Relaxed structures: monolayer MoSSe (Se side down) on Ca2N

The learned potential PET-MAD placed the sheet on the contact. DFT then relaxed the sheet and the contact's outer planes.

The sheet on a slab of the contact (Ca52Mo16N26S16Se16), relaxed in r2SCAN+rVV10:
126
Lattice="12.9466 0 0 -6.4733 11.2121 0 0 0 28.7023" pbc="T T F"
Ca 0 0 6.99
Ca 3.486 0.862 6.99
Ca 6.971 1.725 6.99
Ca 10.457 2.587 6.99
Ca 0.996 3.45 6.99
Ca 4.481 4.312 6.99
Ca 7.967 5.175 6.99
Ca -1.494 6.037 6.99
Ca 1.992 6.9 6.99
Ca 5.477 7.762 6.99
Ca -3.984 8.625 6.99
Ca -0.498 9.487 6.99
Ca 2.988 10.35 6.99
N 10.955 0.575 8.156
N 1.494 1.438 8.156
N 4.979 2.3 8.156
N 8.465 3.162 8.156
N -0.996 4.025 8.156
N 2.49 4.887 8.156
N 5.975 5.75 8.156
N -3.486 6.612 8.156
N 0 7.475 8.156
N 3.486 8.337 8.156
N 6.971 9.2 8.156
N -2.49 10.062 8.156
N 0.996 10.925 8.156
Ca 5.477 0.287 9.482
Ca 8.963 1.15 9.482
Ca -0.498 2.012 9.482
Ca 2.988 2.875 9.482
Ca 6.473 3.737 9.482
Ca 9.959 4.6 9.482
Ca 0.498 5.462 9.482
Ca 3.984 6.325 9.482
Ca 7.469 7.187 9.482
Ca -1.992 8.05 9.482
Ca 1.494 8.912 9.482
Ca 4.979 9.775 9.482
Ca -4.481 10.637 9.482
Ca 1.471 1.436 13.238
Ca 4.962 2.311 13.233
Ca 8.47 3.148 13.242
Ca -0.979 4.01 13.234
Ca 2.496 4.89 13.233
Ca 5.962 5.728 13.231
Ca -3.49 6.589 13.208
Ca 0.016 7.488 13.213
Ca 3.479 8.345 13.244
Ca 6.936 9.185 13.229
Ca -2.514 10.079 13.209
Ca 0.993 10.95 13.239
Ca 10.945 0.571 13.257
N 5.444 0.31 14.504
N 8.957 1.164 14.537
N -0.489 2.003 14.531
N 2.977 2.877 14.496
N 6.467 3.734 14.503
N 9.984 4.594 14.512
N 0.518 5.475 14.498
N 3.976 6.317 14.501
N 7.46 7.153 14.498
N -1.998 8.055 14.486
N 1.477 8.936 14.516
N 4.957 9.756 14.533
N -4.51 10.619 14.507
Ca -4.008 8.595 15.646
Ca 3.424 0.879 15.708
Ca 6.938 1.74 15.732
Ca 10.485 2.58 15.74
Ca 1.015 3.473 15.731
Ca 7.98 5.126 15.7
Ca -1.458 6.048 15.657
Ca 2.019 6.931 15.718
Ca 5.469 7.713 15.723
Ca -0.526 9.525 15.663
Ca 2.971 10.37 15.747
Ca 6.441 11.186 15.733
Ca 4.471 4.302 15.753
Se 10.902 0.478 18.338
Se 2.808 3.265 18.339
Se 4.424 6.097 18.347
Se 7.67 0.435 18.391
Se 1.225 0.478 18.418
Se -0.468 3.284 18.395
Se 6.051 3.279 18.359
Se 9.25 3.299 18.404
Se 1.142 6.061 18.432
Se 2.8 8.855 18.394
Se 6.075 8.917 18.417
Se 4.46 0.436 18.454
Se -2.081 6.092 18.519
Se 7.667 6.127 18.466
Se -0.437 8.848 18.513
Se -3.642 8.89 18.53
Mo -0.431 1.412 20.124
Mo 2.829 1.429 20.146
Mo 6.059 1.415 20.141
Mo 9.278 1.404 20.119
Mo 1.196 4.191 20.133
Mo 4.417 4.216 20.105
Mo 7.638 4.217 20.149
Mo 2.812 6.986 20.134
Mo 4.426 9.821 20.123
Mo -2.062 4.198 20.174
Mo -3.676 7.022 20.234
Mo -0.434 6.997 20.218
Mo 6.022 7.025 20.151
Mo -5.284 9.831 20.189
Mo -2.035 9.816 20.228
Mo 1.201 9.811 20.169
S 10.897 0.476 21.636
S 6.021 3.286 21.649
S 1.191 0.511 21.666
S 4.444 0.512 21.691
S 7.678 0.484 21.662
S -0.422 3.259 21.661
S 2.823 3.29 21.653
S 9.253 3.257 21.663
S -2.055 6.048 21.734
S 1.215 6.043 21.681
S 4.417 6.061 21.653
S 7.616 6.073 21.697
S -3.68 8.904 21.744
S -0.396 8.88 21.73
S 2.829 8.863 21.654
S 6.018 8.894 21.673
